Relaxed structures: Fm-3m Pd(111) on P63/mmc Zr(0001)

4 cells of Pd(111) on 3 of Zr(0001), with [1-10] along [1-100]; the film is strained by +1.7% and +1.7% in the plane and −1.4% along its normal. The learned potential PET-MAD placed the film on the substrate, for up to three pairs of terminations. DFT then relaxed up to 6 Å on each side of the interface, with the rest of the substrate held and the rest of the film rigid, and the same atoms of each slab alone.

The interface (Pd24Zr15), relaxed in r2SCAN+rVV10:
39
Lattice="0 5.6055 0 -4.8545 -2.8027 0 0 0 38.4" pbc="T T F"
Zr -3.248 -1.869 7.482
Zr -1.63 0.934 7.482
Zr -0.012 3.737 7.482
Zr -4.854 -0.936 9.909
Zr -3.236 1.866 9.909
Zr -1.617 4.669 9.909
Zr -3.236 -1.868 12.517
Zr -1.618 0.934 12.517
Zr 0 3.737 12.517
Zr -4.847 -0.941 15.116
Zr -3.232 1.863 15.119
Zr -1.614 4.664 15.089
Zr -1.608 0.882 17.62
Zr -0.019 3.738 17.626
Zr -3.192 3.756 17.625
Pd -3.831 0.351 19.84
Pd -1.538 4.623 19.807
Pd -1.514 1.951 19.868
Pd -4.065 3.123 19.865
Pd -3.151 -1.043 22.117
Pd -0.756 0.422 22.122
Pd -3.139 1.801 22.117
Pd -0.682 3.235 22.126
Pd -4.761 -0.994 24.344
Pd -2.341 0.4 24.342
Pd -4.757 1.818 24.344
Pd -2.326 3.204 24.343
Pd -3.945 0.415 26.543
Pd -1.518 1.816 26.543
Pd -3.945 3.217 26.543
Pd -1.518 4.619 26.543
Pd -3.136 -0.988 28.732
Pd -0.709 0.414 28.732
Pd -3.136 1.815 28.732
Pd -0.709 3.216 28.732
Pd -4.753 -0.985 30.949
Pd -2.325 0.416 30.949
Pd -4.753 1.818 30.949
Pd -2.325 3.219 30.949

The strained slab of Fm-3m Pd(111) alone (Pd24), relaxed in r2SCAN+rVV10:
24
Lattice="0 5.6055 0 -4.8545 -2.8027 0 0 0 24" pbc="T T F"
Pd -3.931 0.401 6.503
Pd -1.504 1.803 6.502
Pd -3.932 3.202 6.502
Pd -1.503 4.606 6.502
Pd -3.124 -1.001 8.718
Pd -0.698 0.402 8.718
Pd -3.124 1.802 8.719
Pd -0.697 3.204 8.718
Pd -4.744 -1 10.904
Pd -2.317 0.401 10.904
Pd -4.744 1.802 10.904
Pd -2.317 3.204 10.905
Pd -3.936 0.401 13.092
Pd -1.509 1.802 13.092
Pd -3.936 3.203 13.092
Pd -1.509 4.605 13.092
Pd -3.127 -1.002 15.281
Pd -0.699 0.4 15.281
Pd -3.127 1.801 15.281
Pd -0.699 3.202 15.281
Pd -4.743 -0.999 17.498
Pd -2.316 0.402 17.498
Pd -4.743 1.804 17.498
Pd -2.316 3.205 17.498
